Relaxed structures: amorphous SiO2/HfO2 with an oxide layer of 50% Al and 50% Sr

Each slab has the added oxide between SiO2 below and HfO2 above. Learned potentials melted, quenched and relaxed it. DFT then relaxed only its middle, for up to 12 steps.

A slab (Al4Hf24O106Si24Sr4), relaxed in r2SCAN:
162
Lattice="10.5 0 0 0 10.5 0 0 0 29" pbc="T T F"
O 7.487 4.775 5.301
O 4.785 4.361 5.41
O 6.222 2.207 5.573
O 9.976 4.324 5.734
O 2.153 3.563 5.77
O 9.567 6.902 5.766
Si 6.265 3.812 5.859
O 1.538 8.068 5.986
O 0.274 1.742 6.06
Si 8.825 5.439 6.064
O 6.051 10.086 6.133
O 8.296 1.01 6.227
O 9.984 9.557 6.155
Si 0.625 3.317 6.304
Si 3.409 4.463 6.293
O 2.889 5.972 6.315
O 4.306 8.141 6.39
Si 10.488 8.053 6.504
Si 9.77 0.587 6.647
Si 6.728 1.001 6.557
Si 2.859 7.511 6.755
Si 5.507 8.925 7.136
O 6.395 3.799 7.48
O 8.242 5.737 7.55
O 6.797 7.999 7.574
O 3.838 4.085 7.827
O 0.604 3.731 7.858
O 6.477 1.127 8.185
O 0.049 7.833 8.156
O 9.853 0.628 8.254
O 2.609 7.785 8.338
Si 7.15 6.618 8.367
Si 5.287 4.387 8.489
O 4.895 9.647 8.455
O 5.663 5.964 8.555
Si 1.304 8.259 9.097
O 1.334 9.847 9.089
Si 5.261 0.549 9.151
O 3.88 1.435 9.266
Si 0.901 4.113 9.388
O 1.186 5.702 9.549
Si 0.179 0.338 9.605
O 2.36 3.527 9.875
O 7.563 6.408 9.939
O 5.853 4.032 10.008
Si 2.693 2.009 10.234
O 1.187 1.412 10.271
O 10.165 3.751 10.322
O 5.742 0.278 10.664
O 1.381 7.913 10.679
O 9.637 10.334 10.745
Si 6.751 5.234 10.818
Si 1.346 6.338 11.043
O 5.556 6.006 11.631
O 2.756 5.78 11.651
O 3.219 1.866 11.768
O 7.88 4.647 11.793
Al 9.637 4.579 11.75
O 0.088 6.04 11.968
Si 5.964 0.048 12.241
Si 9.089 0.008 12.275
Si 4.182 5.689 12.395
O 7.505 10.105 12.448
O 9.054 1.612 12.581
O 4.283 4.094 12.922
O 5.128 9.309 12.881
O 5.536 1.516 12.965
Si 4.12 2.429 12.976
O 10.34 3.785 13.192
O 9.908 9.702 13.381
O 4.038 6.863 13.519
Si 9.515 2.56 13.788
Si 4.678 8.289 14.12
O 3.435 2.143 14.396
Sr 1.756 10.414 14.359
O 8.281 3.094 14.723
O 10.421 1.752 14.88
Sr 2.04 4.202 14.884
O 5.994 7.643 14.912
Sr 8.549 8.389 15.027
O 3.645 9.087 15.02
Sr 5.958 2.385 15.517
O 7.724 0.186 15.781
Al 5.734 6.141 15.82
Al 9.412 0.692 15.881
Al 8.81 4.327 15.873
O 10.448 4.916 15.933
O 4.285 5.126 15.855
O 7.313 5.295 15.923
O 0.102 9.905 16.078
O 5.503 1.09 17.515
O 8.718 3.595 17.522
O 2.203 1.025 17.579
O 9.306 0.994 17.637
O 2.162 3.778 17.58
O 2.124 6.276 17.608
O 5.679 6.392 17.605
O 8.683 8.777 17.583
O 5.585 9.097 17.714
O 5.648 3.778 17.758
O 2.227 9.027 17.795
Hf 3.836 5.085 17.9
Hf 0.442 5.177 17.936
O 9.069 6.111 17.868
Hf 7.29 10.287 17.857
Hf 0.588 10.307 18.014
Hf 3.883 10.309 18.04
Hf 7.299 5.118 18.182
Hf 2.144 2.447 19.155
Hf 5.601 2.4 19.221
Hf 9.13 2.404 19.186
Hf 2.149 7.629 19.221
Hf 9.052 7.675 19.222
Hf 5.617 7.756 19.244
O 7.368 1.295 19.273
O 3.905 6.546 19.383
O 0.398 6.607 19.43
O 0.433 1.34 19.45
O 3.865 1.267 19.471
O 0.286 3.848 19.523
O 3.832 3.814 19.62
O 7.281 6.567 19.59
O 0.262 9.085 19.609
O 7.38 3.79 19.723
O 3.904 9.093 19.698
O 7.315 9.12 19.687
O 2.095 2.692 21.334
O 5.597 2.689 21.332
O 9.092 2.691 21.331
O 2.099 7.942 21.338
O 5.593 7.94 21.332
O 9.094 7.94 21.335
O 2.095 5.22 21.529
O 5.595 5.217 21.526
O 9.095 5.219 21.529
O 2.095 10.47 21.53
O 5.593 10.468 21.531
O 9.094 10.467 21.528
Hf 0.344 4.107 21.816
Hf 3.844 4.105 21.815
Hf 7.344 4.105 21.815
Hf 0.344 9.356 21.819
Hf 3.843 9.355 21.82
Hf 7.342 9.355 21.817
Hf 2.094 1.442 22.919
Hf 5.594 1.443 22.919
Hf 9.093 1.443 22.916
Hf 2.096 6.691 22.921
Hf 5.595 6.692 22.917
Hf 9.095 6.692 22.92
O 0.344 0.297 23.343
O 3.842 0.296 23.345
O 7.344 0.297 23.341
O 0.341 2.739 23.29
O 3.845 2.737 23.29
O 7.344 2.739 23.293
O 0.345 5.546 23.343
O 3.846 5.544 23.341
O 7.345 5.546 23.341
O 0.343 7.988 23.294
O 3.848 7.987 23.296
O 7.342 7.988 23.291

A slab (Al4Hf24O106Si24Sr4), relaxed in r2SCAN:
162
Lattice="10.5 0 0 0 10.5 0 0 0 29" pbc="T T F"
O 8.751 1.072 5.348
O 0.899 1.515 5.465
O 9.747 3.645 5.556
O 7.981 8.925 5.626
O 6.188 0.344 5.826
O 9.071 6.394 5.832
O 3.649 1.097 5.88
Si 9.928 2.061 5.936
Si 7.746 10.481 6.065
O 7.373 4.471 6.205
Si 8.949 4.845 6.337
Si 2.13 1.106 6.463
Si 8.864 7.868 6.507
O 10.311 8.581 6.586
Si 5.07 1.144 6.678
O 5.533 2.681 6.845
O 1.906 10.106 7.04
Si 6.373 3.944 7.355
O 9.815 1.931 7.565
O 2.064 2.247 7.597
O 8.029 0.079 7.671
O 5.334 5.141 7.696
Si 0.784 9.171 7.723
O 9.45 4.824 7.894
O 8.181 7.773 7.992
O 4.922 0.519 8.178
O 1.421 7.861 8.409
Si 9.256 0.728 8.504
O 7.304 3.575 8.649
O 10.433 10.126 8.735
O 3.167 4.187 8.845
Si 4.35 5.271 8.964
O 3.718 6.763 9.044
Si 2.384 2.801 9.06
Si 8.611 4.361 9.221
Si 8.229 7.316 9.544
Si 2.657 7.901 9.488
Si 4.158 0.327 9.588
O 3.413 9.362 9.66
O 3.123 1.565 9.813
O 7.925 5.754 9.76
O 8.66 0.816 10.02
O 1.19 3.337 9.98
O 9.72 7.58 10.189
O 6.977 8.045 10.269
O 5.13 5.068 10.376
O 9.218 3.656 10.467
O 5.126 0.489 10.89
O 1.869 7.652 10.895
Si 0.333 7.21 11.326
Si 1.244 4.156 11.379
O 0.423 5.58 11.542
Si 8.297 0.457 11.564
O 2.837 4.58 11.643
Si 4.429 4.504 11.71
O 5.035 3.025 11.935
Si 6.98 8.122 11.915
O 7.293 1.703 11.991
Si 5.67 1.504 12.086
O 7.372 9.698 12.06
Sr 8.026 4.681 12.229
O 9.658 0.153 12.395
O 0.96 3.051 12.499
O 7.848 6.987 12.545
O 5.468 7.928 12.636
O 10.452 8.059 12.646
O 4.994 5.307 13.021
Sr 3.67 9.644 13.221
Si 10.333 9.518 13.364
O 5.11 1.018 13.479
O 1.35 9.952 13.7
Si 4.988 6.792 13.756
O 9.444 3.694 13.922
Si 0.441 3.1 14.036
O 3.504 7.27 14.17
O 0.313 1.679 14.735
Sr 4.365 3.037 14.678
O 1.536 4.044 14.826
O 9.639 9.525 14.881
O 6.72 3.329 15.227
O 5.731 6.655 15.183
Al 8.366 3.951 15.26
O 8.405 5.639 15.338
O 2.998 1.012 15.419
Hf 1.25 0.187 15.628
O 4.704 9.315 15.727
Al 7.188 6.452 16.143
Hf 3.522 7.798 16.218
O 1.899 8.803 16.201
Al 4.317 0.362 16.398
O 8.734 2.82 16.553
O 5.168 1.847 16.707
Al 6.888 2.29 16.699
Hf 1.556 4.687 16.742
Hf 8.767 9.639 16.735
O 3.322 5.708 16.883
O 7.587 8.027 16.879
O 7.463 0.539 17.097
O 0.951 2.85 17.304
O 10.445 0.232 17.39
O 0.21 5.92 17.355
O 7.028 5.792 17.831
O 3.559 0.091 17.961
Hf 9.751 2.492 18.191
O 3.906 7.784 18.287
O 7.147 2.678 18.506
Sr 3.44 2.41 18.766
O 2.064 4.508 18.786
O 8.73 9.297 18.818
Hf 7.28 7.675 18.929
Hf 3.636 5.864 19.046
O 4.959 4.262 19.122
O 9.346 4.101 19.232
O 6.042 9.273 19.161
Hf 7.09 0.545 19.254
Hf 6.872 4.519 19.349
Hf 0.174 5.662 19.313
Hf 0.393 10.253 19.431
Hf 3.876 9.472 19.456
O 1.914 9.154 19.66
O 9.033 1.224 19.75
O 1.479 1.357 19.757
O 5.665 6.62 19.848
O 8.893 6.708 19.793
O 5.337 1.193 19.881
O 1.891 6.636 19.894
O 3.654 0.045 21.44
O 7.158 0.044 21.44
O 0.152 0.05 21.442
O 0.16 5.301 21.447
O 3.652 5.293 21.444
O 7.153 5.295 21.442
O 0.155 2.578 21.633
O 3.655 2.571 21.637
O 7.157 2.571 21.636
O 0.157 7.826 21.636
O 3.655 7.82 21.639
O 7.157 7.821 21.637
Hf 1.903 1.46 21.922
Hf 5.404 1.458 21.924
Hf 8.907 1.458 21.926
Hf 1.905 6.708 21.931
Hf 5.405 6.707 21.927
Hf 8.907 6.709 21.926
Hf 0.156 4.044 23.028
Hf 3.654 4.043 23.028
Hf 7.156 4.042 23.026
Hf 0.156 9.296 23.026
Hf 3.656 9.294 23.024
Hf 7.157 9.293 23.025
O 1.904 0.088 23.395
O 5.405 0.086 23.397
O 8.904 0.087 23.401
O 1.905 5.337 23.407
O 5.404 5.335 23.4
O 8.903 5.336 23.398
O 1.903 2.894 23.451
O 5.406 2.894 23.45
O 8.907 2.895 23.453
O 1.905 8.148 23.454
O 5.406 8.145 23.451
O 8.907 8.145 23.453

A slab (Al4Hf24O106Si24Sr4), relaxed in r2SCAN:
162
Lattice="10.5 0 0 0 10.5 0 0 0 29" pbc="T T F"
O 8.5 3.417 5.066
O 6.526 1.433 5.584
Si 7.221 2.867 5.985
O 3.839 0.305 6.154
O 5.876 3.805 6.198
Si 9.366 3.855 6.455
Si 5.399 0.698 6.55
O 9.153 5.465 6.608
O 0.466 3.497 6.675
O 6.089 9.77 6.818
O 1.533 9.385 7.005
Si 2.679 0.043 7.302
O 8.234 2.994 7.338
O 3.312 3.668 7.299
O 7.688 7.738 7.396
O 1.906 1.447 7.534
Si 4.943 3.433 7.509
Si 1.785 3.06 7.6
O 5.182 1.82 7.741
Si 8.811 6.591 7.729
O 10.291 7.312 7.921
Si 6.584 8.789 7.986
Si 1.046 8.331 8.184
O 2.461 7.602 8.627
O 5.242 8.067 8.608
O 3.459 9.999 8.648
O 5.672 4.279 8.689
O 8.081 5.749 8.926
O 7.314 9.8 9.034
O 1.367 3.552 9.097
Si 3.756 8.474 9.179
O 0.505 9.265 9.398
Si 6.999 4.701 9.565
O 7.879 3.403 9.928
Si 1.575 3.227 10.641
Si 7.626 10.153 10.558
O 3.902 8.692 10.771
O 8.246 1.09 10.942
Si 0.011 9.023 10.947
O 3.03 2.547 11.038
O 6.49 5.262 10.978
O 8.862 9.172 11.067
O 0.503 2.164 11.234
Si 7.923 2.643 11.331
O 1.59 4.696 11.324
O 3.986 5.777 11.435
O 6.297 9.993 11.472
O 0.306 7.623 11.714
O 6.022 7.576 11.743
O 0.744 10.161 11.806
Si 5.086 8.903 11.903
O 6.476 2.747 12.035
Si 5.516 6.062 11.974
O 9.032 3.239 12.328
Si 2.738 5.272 12.315
Si 0.599 1.109 12.498
Si 3.209 2.402 12.647
O 4.491 1.686 13.224
O 3.126 3.951 13.248
O 10.293 5.447 13.15
O 2.137 6.47 13.242
Si 0.528 6.872 13.173
O 1.953 1.59 13.281
O 4.543 9.135 13.348
Si 6.011 2.239 13.495
Si 9.247 4.28 13.551
O 5.384 5.833 13.551
Sr 8.147 9.692 13.562
O 10.019 0.911 13.682
O 7.875 5.005 13.822
O 6.944 1.089 14.069
O 0.103 7.793 14.413
O 5.83 3.352 14.677
O 9.876 3.421 14.825
Hf 6.454 5.39 15.182
Sr 3.813 8.243 15.392
Hf 10.356 1.344 15.728
O 6.187 7.439 15.679
Sr 3.149 3.571 15.781
O 8.399 8.704 15.768
Al 10.193 8.376 16.058
O 0.6 9.915 16.127
Sr 6.56 1.784 16.346
O 1.2 4.951 16.3
Al 10.053 4.303 16.436
O 4.888 5.125 16.406
O 8.454 5.201 16.378
Si 6.887 8.665 16.439
O 1.748 1.582 16.468
O 5.695 9.846 16.55
O 8.654 0.691 16.597
O 10.058 2.707 17.321
O 0.126 7.447 17.527
O 3.206 6.868 17.733
O 3.33 9.437 17.86
Hf 1.716 0.196 17.968
O 6.956 3.554 17.981
O 7.271 8.723 18.024
Al 4.628 5.721 18.075
O 3.276 4.379 18.248
Hf 1.567 5.628 18.178
O 6.398 6.24 18.202
Al 4.893 10.368 18.322
O 3.827 1.333 18.448
O 10.149 4.849 18.364
Hf 8.104 5.23 18.363
Hf 8.41 0.032 18.523
O 10.305 9.92 18.494
O 6.418 0.847 18.691
O 1.361 1.715 19.292
Hf 10.273 2.999 19.42
Hf 3.199 8.048 19.513
Hf 10.287 8.126 19.516
O 8.727 1.618 19.637
Hf 3.163 2.875 19.584
O 8.547 6.83 19.593
Hf 6.822 2.61 19.668
Hf 6.643 7.695 19.674
O 4.736 6.696 19.776
O 1.444 6.906 19.758
O 5.053 9.298 19.834
O 1.48 4.132 20.02
O 1.655 9.4 20.012
O 5.04 3.586 20.072
O 8.389 4.044 20.08
O 8.428 9.266 20.135
O 3.25 2.876 21.71
O 6.746 2.88 21.713
O 10.252 2.884 21.708
O 3.251 8.128 21.701
O 6.751 8.131 21.705
O 10.251 8.133 21.709
O 3.252 0.154 21.903
O 6.753 0.159 21.898
O 10.252 0.16 21.895
O 3.251 5.402 21.897
O 6.752 5.406 21.9
O 10.25 5.41 21.906
Hf 1.498 4.291 22.192
Hf 5.001 4.287 22.191
Hf 8.502 4.294 22.194
Hf 1.501 9.542 22.187
Hf 5.003 9.541 22.187
Hf 8.502 9.543 22.188
Hf 3.252 1.625 23.294
Hf 6.752 1.625 23.293
Hf 10.253 1.627 23.29
Hf 3.252 6.875 23.285
Hf 6.752 6.878 23.288
Hf 10.252 6.88 23.294
O 1.5 0.476 23.716
O 5.004 0.478 23.715
O 8.503 0.477 23.716
O 1.498 2.919 23.666
O 4.997 2.92 23.67
O 8.503 2.918 23.664
O 1.504 5.729 23.717
O 5.001 5.729 23.711
O 8.499 5.73 23.722
O 1.504 8.17 23.66
O 5.001 8.17 23.659
O 8.501 8.172 23.662

A slab (Al4Hf24O106Si24Sr4), relaxed in r2SCAN:
162
Lattice="10.5 0 0 0 10.5 0 0 0 29" pbc="T T F"
O 1.021 2.878 5.4
O 8.848 3.365 5.38
O 9.662 0.844 5.53
O 8.934 8.699 5.527
O 3.728 3.622 5.565
O 1.872 5.429 5.587
O 8.555 5.945 5.609
O 5.6 1.878 5.868
Si 10.038 2.383 5.92
O 6.349 4.383 5.861
Si 2.183 3.877 5.995
Si 7.954 4.515 6.126
O 3.03 7.819 6.214
Si 5.149 3.364 6.313
Si 9.135 7.288 6.329
Si 8.817 10.15 6.262
O 4.617 9.996 6.382
O 7.244 10.468 6.379
Si 1.817 6.752 6.542
O 0.26 7.228 6.506
Si 5.798 0.552 6.758
Si 4.233 8.568 7.049
O 5.679 7.827 7.244
O 10.024 2.492 7.547
O 2.139 3.711 7.616
O 8.171 4.303 7.741
O 8.223 7.359 7.687
O 9.385 9.998 7.763
O 4.959 3.397 7.941
O 2.187 6.271 8.053
O 5.723 0.973 8.34
Si 6.803 7.678 8.413
Si 9.48 3.697 8.489
O 0.044 4.913 8.592
Si 1.66 4.864 8.648
O 3.749 8.803 8.563
O 1.15 9.013 8.56
Si 10.202 9.527 9.044
Si 5.057 2.283 9.052
O 3.511 1.959 9.315
O 6.383 6.428 9.38
O 6.94 8.922 9.42
Si 2.458 8.933 9.497
O 10.243 0.403 9.875
O 9.339 2.969 9.958
O 9.458 8.526 10.072
O 1.999 4.795 10.241
O 2.537 10.315 10.269
O 5.957 2.656 10.351
Si 2.644 1.389 10.55
O 1.277 2.205 10.649
O 2.567 7.819 10.634
Si 10.203 1.771 10.703
Si 8.006 8.884 10.759
O 4.36 4.56 10.988
Si 6.39 6.496 11.005
Sr 5.284 10.161 11.162
Si 5.668 3.771 11.548
O 5.054 7.312 11.505
O 7.659 7.42 11.479
O 7.524 10.175 11.484
Si 2.875 4.736 11.634
O 6.738 5.02 11.61
O 3.693 1.397 11.744
Si 3.476 7.552 11.969
O 9.759 1.499 12.228
O 2.821 6.161 12.456
O 2.619 3.611 12.738
O 1.32 0.039 12.942
O 3.562 8.858 12.908
O 5.416 3.079 12.956
Al 3.805 2.376 13.19
Sr 9.513 6.349 13.224
O 9.356 9.441 13.182
Si 10.259 0.281 13.251
Al 2.691 10.144 13.911
O 3.753 1.025 14.28
O 7.845 7.39 14.69
O 10.151 0.71 14.827
O 0.197 7.855 14.791
O 9.716 4.999 15.005
Hf 8.976 8.805 15.121
O 2.563 9.451 15.531
Al 1.628 7.946 15.704
O 7.751 10.37 15.802
Al 8.947 1.166 15.948
O 2.526 6.498 15.899
Sr 5.142 10.31 15.909
O 8.604 2.846 15.983
Si 9.772 4.032 16.223
O 0.721 3.644 16.862
Sr 7.315 6.377 16.925
O 9.013 8.429 17.377
O 6.249 8.555 17.438
O 6.191 4.266 17.487
O 1.179 8.209 17.465
O 3.719 1.052 17.615
O 8.967 4.6 17.602
O 1.211 1.021 17.713
O 9.033 1.034 17.723
O 6.43 1.16 17.683
O 3.394 4.529 17.793
Hf 2.599 6.426 17.837
O 3.697 8.194 17.81
Hf 2.314 2.751 17.978
Hf 2.385 9.859 18.044
Hf 7.476 2.905 18.059
Hf 7.595 9.9 18.06
O 0.897 6.157 18.892
O 6.097 6.353 19.111
Hf 10.191 8.041 19.052
Hf 5.003 4.63 19.164
Hf 5.139 8.095 19.223
Hf 5.01 1.132 19.274
Hf 10.358 1.059 19.256
Hf 10.151 4.639 19.282
O 0.916 2.935 19.418
O 0.902 9.744 19.448
O 3.588 2.752 19.646
O 6.142 2.877 19.59
O 8.86 2.873 19.632
O 6.188 9.906 19.57
O 3.663 6.364 19.682
O 9.021 6.396 19.676
O 8.908 9.793 19.651
O 3.606 9.96 19.685
O 4.792 1.112 21.344
O 10.039 1.109 21.325
O 4.789 4.611 21.343
O 10.039 4.604 21.328
O 4.792 8.106 21.343
O 10.039 8.11 21.326
O 2.263 1.108 21.531
O 7.51 1.105 21.528
O 2.265 4.604 21.534
O 7.51 4.607 21.522
O 2.266 8.11 21.533
O 7.511 8.105 21.519
Hf 3.381 2.856 21.83
Hf 8.628 2.857 21.806
Hf 3.382 6.358 21.827
Hf 8.63 6.356 21.806
Hf 3.38 9.859 21.826
Hf 8.628 9.856 21.805
Hf 0.787 1.106 22.915
Hf 6.046 1.104 22.926
Hf 0.791 4.603 22.916
Hf 6.047 4.606 22.923
Hf 0.791 8.107 22.914
Hf 6.048 8.103 22.921
O 4.752 2.86 23.303
O 7.195 2.857 23.339
O 9.996 2.855 23.281
O 1.937 6.356 23.343
O 4.751 6.357 23.303
O 7.195 6.356 23.337
O 9.998 6.357 23.281
O 1.936 9.856 23.347
O 4.751 9.859 23.298
O 7.194 9.85 23.34
O 9.995 9.862 23.28
O 1.939 2.853 23.351

A slab (Al4Hf24O106Si24Sr4), relaxed in r2SCAN:
162
Lattice="10.5 0 0 0 10.5 0 0 0 29" pbc="T T F"
O 0.058 4.29 5.233
O 0.013 8.662 5.225
O 9.067 2.102 5.341
O 8.322 10.027 5.303
O 1.52 6.485 5.476
O 8.272 7.332 5.498
O 6.614 1.457 5.622
O 2.605 4.09 5.598
O 2.578 8.879 5.564
O 8.034 4.657 5.695
Si 9.26 3.594 5.902
Si 9.034 8.709 5.874
Si 8.101 0.973 5.977
Si 1.323 4.971 5.972
Si 1.286 8.006 5.953
O 4.821 10.1 5.988
O 4.25 2.17 6.082
O 4.728 7.453 6.119
O 4.949 4.838 6.42
Si 3.943 8.838 6.415
Si 5.319 1.043 6.478
Si 3.852 3.66 6.51
Si 8.076 6.075 6.502
Si 5.199 6.271 7.125
O 6.773 6.34 7.386
O 9.481 3.463 7.519
O 9.126 8.83 7.499
O 8.233 0.871 7.6
O 1.112 4.947 7.6
O 9.29 6.03 7.583
O 1.049 8.034 7.566
O 3.565 8.89 7.994
O 5.707 0.946 8.068
O 3.523 3.583 8.07
Si 10.117 4.784 8.223
Si 10.39 8.672 8.501
O 4.507 6.543 8.572
Si 7.152 0.854 8.819
O 1.491 1.993 8.847
O 0.464 10.067 9.053
Si 2.73 2.937 9.271
Si 3.976 7.95 9.291
O 7.35 9.999 9.622
Sr 7.145 7.201 9.736
Si 0.641 0.967 9.848
O 10.062 4.813 9.794
O 9.849 7.826 9.793
O 7.084 2.091 9.922
O 7.019 4.843 9.948
O 3.705 2.043 10.249
O 2.166 4.138 10.194
O 2.67 7.553 10.183
O 5.137 8.469 10.24
O 9.867 1.558 10.533
Si 7.041 3.501 10.772
O 1.667 0.681 11.174
Si 9.561 4.767 11.313
Si 9.887 7.682 11.421
Si 2.968 1.539 11.601
Sr 6.249 10.262 11.605
O 8.495 3.628 11.689
O 9.062 6.282 11.685
Si 1.983 4.29 11.78
Si 2.429 7.25 11.759
O 5.995 3.306 11.985
O 0.847 7.538 11.999
O 9.037 8.873 12.101
O 0.385 4.336 12.189
O 2.691 5.676 12.159
O 3.953 0.593 12.461
O 2.491 2.876 12.455
Sr 9.942 1.845 12.834
O 3.236 8.175 12.761
O 8.059 0.298 13.623
Al 5.931 3.27 13.71
Si 8.575 9.237 13.67
O 7.215 8.35 13.833
Si 4.433 0.619 14.037
O 5.79 1.478 13.96
O 4.773 4.268 14.484
Al 3.266 7.91 14.464
O 4.749 9.576 14.569
O 9.824 9.078 14.654
O 7.408 3.239 14.767
O 2.179 6.507 14.939
O 3.315 1.162 14.996
O 4.721 7.051 15.043
Al 5.962 8.283 15.061
Hf 7.494 1.408 15.492
O 9.48 1.09 15.71
O 2.347 8.943 15.706
Hf 3.694 5.206 15.815
Sr 7.241 5.378 16.316
Hf 0.121 10.053 16.329
O 2.379 3.838 16.446
Al 1.635 7.363 16.382
O 5.773 0.655 16.479
O 6.792 8.067 16.549
Hf 3.6 10.454 16.631
O 1.665 0.717 16.978
O 0.237 8.085 17.093
O 4.996 4.714 17.279
O 2.839 6.693 17.437
O 7.693 1.845 17.577
O 9.072 5.074 17.573
Hf 2.149 2.563 17.832
O 4.478 9.096 17.874
O 3.86 1.365 18.092
O 9.773 10.238 18.142
Hf 5.888 1.291 18.442
O 0.268 2.914 18.52
Hf 6.522 8.281 18.498
O 8.346 7.679 18.743
Hf 9.259 1.62 18.834
O 5.381 6.744 18.967
Hf 3.344 7.86 19.052
Hf 10.188 8.282 19.124
Hf 4.636 4.766 19.244
Hf 9.87 4.836 19.244
O 5.834 3.007 19.439
O 1.796 9.15 19.395
O 6.695 10.199 19.368
O 2.95 3.462 19.498
O 0.529 6.535 19.479
O 8.494 3.231 19.883
O 3.232 6.073 20.064
O 8.979 0.677 20.603
O 1.075 1.182 20.785
O 4.002 8.851 20.803
O 0.739 4.404 20.963
O 8.998 5.522 21.005
O 5.581 4.737 21.121
O 9.17 8.353 21.061
O 6.485 8.111 21.202
Hf 2.089 2.905 21.367
Hf 7.073 3.218 21.388
Hf 2.374 10.06 21.402
O 6.378 1.296 21.542
Hf 7.515 9.957 21.47
Hf 1.981 6.167 21.624
O 1.523 8.136 21.738
O 3.401 1.456 21.894
Hf 7.652 6.64 22.15
Hf 10.072 1.141 22.312
O 8.706 2.636 22.434
O 3.017 4.362 22.373
Hf 9.861 4.449 22.53
Hf 4.86 8.276 22.605
O 7.583 4.712 22.836
O 3.564 6.69 22.831
Hf 10.245 8.42 22.771
Hf 4.871 4.949 22.936
O 0.893 10.192 22.923
Hf 4.987 1.047 22.975
O 0.669 2.83 22.955
O 0.444 6.109 23.016
O 8.895 10.098 22.978
O 3.666 9.839 23.135
O 6.179 9.857 23.096
O 5.949 6.662 23.369
O 5.318 2.997 23.45
O 8.711 7.398 23.543

A slab (Al4Hf24O106Si24Sr4), relaxed in r2SCAN:
162
Lattice="10.5 0 0 0 10.5 0 0 0 29" pbc="T T F"
O 4.976 3.59 5.409
O 7.311 4.863 5.461
O 5.118 6.359 5.469
O 6.064 8.851 5.521
O 5.819 0.955 5.61
O 8.28 0.032 5.742
O 8.697 2.614 5.715
O 0.345 1.408 5.788
O 3.318 1.573 5.887
Si 5.746 4.946 5.925
O 3.46 8.271 6.124
Si 6.719 10.214 6.146
Si 4.845 2.131 6.161
O 9.864 5.05 6.218
Si 5.002 7.804 6.199
Si 9.296 1.217 6.291
Si 8.514 4.124 6.273
Si 1.825 1.175 6.465
O 1.703 10.051 6.471
O 1.164 7.209 6.676
Si 2.095 8.552 6.951
Si 0.31 5.913 7.25
O 5.679 4.941 7.558
O 5.481 2.404 7.671
O 1.847 2.175 7.753
O 7.958 3.794 7.769
O 5.318 7.782 7.799
O 6.62 9.999 7.783
O 9.252 0.925 7.921
O 1.253 4.799 7.983
Si 6.4 3.652 8.242
O 9.771 6.56 8.276
O 2.117 8.838 8.55
Si 1.799 3.466 8.732
Si 5.643 9.071 8.732
O 8.858 8.914 8.95
O 4.357 10.012 9.05
Si 9.258 10.455 9.226
Si 9.019 7.356 9.467
O 0.542 3.018 9.686
Si 3.171 9.031 9.733
O 6.268 3.619 9.833
O 3.03 3.733 9.776
O 7.666 6.623 9.781
O 0.194 0.299 9.954
O 3.719 7.536 10.152
O 6.313 9.036 10.239
O 8.143 0.482 10.26
Sr 5.623 6.111 10.506
Si 0.589 1.71 10.666
O 10.02 7.47 10.749
O 5.889 1.129 11.041
O 2.197 1.626 11.09
Si 6.913 10.342 11.09
Si 6.086 2.709 11.208
O 2.579 9.251 11.244
Si 3.034 3.037 11.295
O 1.785 6.549 11.629
O 4.611 3.182 11.726
O 9.954 5.009 11.73
O 9.962 2.107 11.753
Al 9.081 3.567 11.772
Si 0.154 6.478 11.847
Si 2.965 7.677 11.824
O 7.382 3.245 12.034
O 4.509 7.157 12.446
O 2.228 3.721 12.504
O 7.28 10.016 12.601
O 10.348 7.001 13.346
O 2.723 8.129 13.521
Si 4.332 7.994 13.891
O 4.945 9.457 13.948
O 0.812 1.859 14.041
Si 1.807 3.094 13.992
Al 6.631 9.787 14.209
Sr 1.2 9.94 14.256
O 3.241 2.745 14.722
O 1.211 4.415 14.749
O 8.877 4.555 15.029
Hf 10.371 5.94 14.997
O 7.287 8.301 15.01
Sr 9.014 1.872 15.087
O 9.416 9.954 15.118
O 4.833 7.117 15.15
O 6.789 0.515 15.475
Sr 3.323 5.282 15.751
O 1.466 6.855 15.891
Si 8.638 8.781 15.874
O 9.533 7.455 16.149
Al 3.224 1.86 16.238
O 2.088 0.53 16.318
Al 8.36 4.515 16.706
Hf 6.072 7.365 16.856
O 8.101 2.825 17.124
O 4.689 1.592 17.221
O 7.427 5.919 17.219
O 7.722 9.061 17.247
Hf 6.284 0.361 17.408
O 2.754 3.151 17.359
O 9.938 5.225 17.484
O 4.746 6.057 17.526
O 5.156 9.159 17.552
Hf 0.764 7.47 17.669
O 10.212 9.331 17.687
O 0.109 2.189 17.776
Hf 1.021 0.34 18.065
O 2.153 8.809 18.244
Hf 1.082 4.008 18.291
O 2 5.908 18.291
O 7.731 0.604 18.818
Hf 8.835 2.411 19.066
O 2.57 0.682 19.232
Hf 3.84 2.343 19.163
Hf 3.795 5.602 19.246
Hf 8.551 5.89 19.242
Hf 8.772 9.258 19.17
Hf 3.846 9.356 19.187
O 7.782 4.084 19.357
O 7.551 7.604 19.364
O 10.148 7.388 19.486
O 5.069 0.521 19.589
O 4.988 3.974 19.612
O 10.155 0.433 19.69
O 2.471 3.848 19.7
O 10.245 3.917 19.736
O 4.514 7.504 19.712
O 3.767 2.244 21.313
O 9.018 2.24 21.312
O 3.77 5.737 21.307
O 9.017 5.742 21.308
O 3.767 9.253 21.305
O 9.016 9.252 21.304
O 1.043 2.242 21.511
O 6.293 2.238 21.501
O 1.04 5.739 21.505
O 6.291 5.735 21.508
O 1.04 9.243 21.501
O 6.289 9.238 21.505
Hf 5.174 0.489 21.793
Hf 10.424 0.492 21.796
Hf 5.174 3.985 21.799
Hf 10.426 3.988 21.799
Hf 5.18 7.487 21.795
Hf 10.427 7.492 21.791
Hf 2.511 2.24 22.899
Hf 7.758 2.236 22.894
Hf 2.512 5.739 22.89
Hf 7.762 5.735 22.893
Hf 2.511 9.243 22.889
Hf 7.762 9.24 22.89
O 1.358 0.489 23.323
O 3.8 0.492 23.267
O 6.607 0.489 23.319
O 9.049 0.488 23.268
O 1.362 3.993 23.325
O 3.802 3.99 23.271
O 6.61 3.984 23.323
O 9.05 3.991 23.267
O 1.365 7.491 23.313
O 3.804 7.492 23.26
O 6.615 7.487 23.319
O 9.054 7.493 23.261
